Relaxed surfaces of ZnBeSe2 (Pmc21)

Miller indices refer to the conventional cell with roughly a = 3.8 Å, b = 6.6 Å, c = 6.3 Å. A slab's termination, or an adsorbate's site, needn't be the most stable one. Unless it was free, the lattice is the bulk crystal's, which may come from another functional.

A (100) slab (6 Be, 12 Se and 6 Zn atoms), relaxed in r2SCAN with the first 8 atoms held:
24
Lattice="6.2894 0 0 0 6.6414 0 0 0 23.4458" pbc="T T F"
Se 4.046 0.979 10.772
Be 0.007 1.067 10.772
Be 3.151 5.575 10.772
Se 0.901 5.662 10.772
Se 0.686 2.111 12.673
Zn 3.129 2.184 12.673
Se 3.831 4.53 12.673
Zn 6.274 4.457 12.673
Se 4.071 0.998 6.812
Se 0.926 5.643 6.812
Be 6.111 0.727 7.452
Be 2.967 5.914 7.452
Zn 3.176 2.131 8.767
Zn 0.031 4.51 8.767
Se 0.704 2.125 8.894
Se 3.849 4.516 8.894
Se 4.033 0.978 14.607
Be 0.01 1.09 14.608
Be 3.155 5.551 14.608
Se 0.888 5.663 14.607
Zn 2.875 2.514 16.043
Zn 6.019 4.127 16.043
Se 0.63 2.006 16.531
Se 3.775 4.635 16.531

A (130) slab (12 Be, 24 Se and 12 Zn atoms), relaxed in r2SCAN:
48
Lattice="6.2894 0 0 0 13.1995 0 0 0 23.7262" pbc="T T F"
Se 4.086 11.987 6.823
Se 0.676 0.995 6.908
Se 0.951 7.852 7.045
Se 3.802 5.4 7.086
Zn 2.948 0.742 7.484
Be 6.074 12.342 7.517
Zn 6.072 5.867 7.558
Be 2.956 7.311 7.607
Se 4.083 8.713 8.848
Zn 3.196 10.999 8.842
Zn 0.041 2.148 8.941
Be 0.077 8.737 8.882
Se 0.728 10.921 8.904
Be 3.198 4.414 8.995
Se 3.881 2.238 9.116
Se 0.931 4.424 9.108
Se 4.088 5.43 10.799
Se 0.739 7.629 10.796
Be 0.057 5.447 10.904
Zn 3.19 7.695 10.902
Be 3.197 1.106 10.965
Se 0.942 1.162 10.997
Zn 0.028 12.108 10.951
Se 3.87 12.128 10.956
Se 4.087 2.124 12.729
Be 0.052 2.18 12.761
Se 0.725 4.357 12.77
Zn 3.173 4.377 12.775
Zn 0.045 8.791 12.824
Be 3.202 11.038 12.822
Se 3.883 8.856 12.93
Se 0.944 11.056 12.927
Se 0.737 1.048 14.61
Se 4.075 12.061 14.618
Be 0.053 12.071 14.732
Zn 3.186 1.138 14.785
Se 3.872 5.565 14.822
Be 3.222 7.749 14.844
Zn 0.051 5.486 14.884
Se 0.938 7.772 14.878
Be 6.1 9.175 16.119
Zn 6.093 2.544 16.243
Be 2.93 4.143 16.209
Zn 2.927 10.619 16.168
Se 0.658 11.085 16.64
Se 4.096 8.633 16.682
Se 3.821 2.29 16.818
Se 0.941 4.499 16.903

A (110) slab (8 Be, 16 Se and 8 Zn atoms), relaxed in r2SCAN:
32
Lattice="6.2894 0 0 0 7.6528 0 0 0 25.041" pbc="T T F"
Se 0.901 0.117 6.897
Se 0.603 3.7 6.892
Zn 2.835 3.798 7.496
Be 2.882 0.016 7.598
Se 4.072 1.799 7.975
Be 0.112 1.856 8.038
Zn 0.116 5.784 8.032
Se 3.892 5.831 8.23
Se 0.724 1.817 10.251
Zn 3.172 1.899 10.301
Be 3.182 5.787 10.402
Se 0.934 5.866 10.37
Zn 0.039 3.86 11.402
Be 0.057 7.638 11.393
Se 4.089 7.576 11.375
Se 3.879 3.926 11.476
Zn 3.184 0.015 13.639
Be 3.201 3.889 13.648
Se 0.734 7.601 13.565
Se 0.944 3.951 13.666
Be 0.037 5.74 14.639
Zn 0.027 1.975 14.74
Se 4.079 5.661 14.671
Se 3.869 2.057 14.789
Se 0.747 5.697 16.811
Be 3.256 2.018 17.003
Zn 3.261 5.744 17.009
Se 0.928 2.076 17.066
Be 6.027 3.859 17.443
Zn 5.98 0.076 17.545
Se 3.747 0.175 18.149
Se 4.045 3.758 18.144

A (120) slab (10 Be, 20 Se and 10 Zn atoms), relaxed in r2SCAN:
40
Lattice="6.2894 0 0 0 10.0964 0 0 0 25.5512" pbc="T T F"
Se 0.937 0.882 6.865
Se 3.801 8.593 7.387
Be 2.932 0.462 7.513
Zn 6.075 9.132 7.763
Se 0.639 4.258 7.997
Se 4.091 2.094 8.412
Be 0.128 2.163 8.504
Zn 2.881 4.153 8.606
Be 3.189 7.975 9.439
Se 0.925 7.991 9.55
Zn 0.042 5.708 9.814
Se 3.878 5.853 9.961
Se 0.736 1.371 10.592
Zn 3.189 1.438 10.648
Se 4.089 9.31 11.02
Be 0.061 9.352 11.103
Be 3.189 5.112 11.993
Se 0.94 5.154 12.023
Zn 0.045 2.917 12.358
Se 3.883 2.985 12.411
Se 0.739 8.616 13.14
Zn 3.189 8.684 13.193
Se 4.084 6.447 13.528
Be 0.045 6.49 13.558
Be 3.205 2.25 14.448
Se 0.944 2.291 14.531
Zn 0.045 0.067 14.904
Se 3.881 0.133 14.959
Se 0.733 5.748 15.59
Zn 3.187 5.893 15.738
Se 4.07 3.61 16.002
Be 0.044 3.626 16.112
Zn 6.025 7.448 16.945
Be 3.273 9.438 17.048
Se 0.946 9.507 17.139
Se 3.784 7.344 17.554
Zn 2.931 2.469 17.788
Be 6.076 1.043 18.038
Se 0.657 3.008 18.165
Se 4.081 0.622 18.686

A (100) slab (12 Be, 24 Se and 12 Zn atoms), relaxed in r2SCAN:
48
Lattice="6.2894 0 0 0 13.2828 0 0 0 25.3469" pbc="T T F"
Se 0.662 8.654 6.932
Se 3.806 11.27 6.932
Zn 2.897 9.16 7.44
Zn 6.042 10.764 7.44
Se 4.077 1.083 8.691
Se 0.933 5.559 8.691
Be 0.122 7.62 8.823
Se 4.089 7.563 8.807
Be 3.267 12.304 8.823
Se 0.945 12.361 8.807
Be 6.067 0.82 9.364
Be 2.922 5.821 9.364
Zn 3.191 2.123 10.66
Zn 0.046 4.518 10.66
Se 0.739 8.735 10.744
Se 3.884 11.189 10.744
Se 0.727 2.127 10.826
Se 3.871 4.514 10.826
Zn 3.198 8.831 10.771
Zn 0.054 11.093 10.771
Be 0.054 7.71 12.633
Be 3.199 12.214 12.633
Se 4.085 0.991 12.658
Be 0.054 1.069 12.714
Be 3.199 5.573 12.714
Se 0.94 5.65 12.658
Se 4.085 7.632 12.689
Se 0.94 12.292 12.689
Se 0.727 8.769 14.521
Se 3.871 11.155 14.521
Se 0.739 2.094 14.603
Zn 3.198 2.19 14.576
Zn 0.054 4.451 14.576
Se 3.884 4.547 14.603
Zn 3.191 8.764 14.687
Zn 0.046 11.16 14.687
Be 6.067 7.461 15.983
Be 2.922 12.463 15.983
Se 4.089 0.922 16.54
Be 0.122 0.979 16.524
Se 0.945 5.72 16.54
Be 3.267 5.662 16.524
Se 4.077 7.724 16.656
Se 0.933 12.2 16.656
Zn 2.897 2.519 17.907
Zn 6.042 4.123 17.907
Se 0.662 2.013 18.415
Se 3.806 4.629 18.415
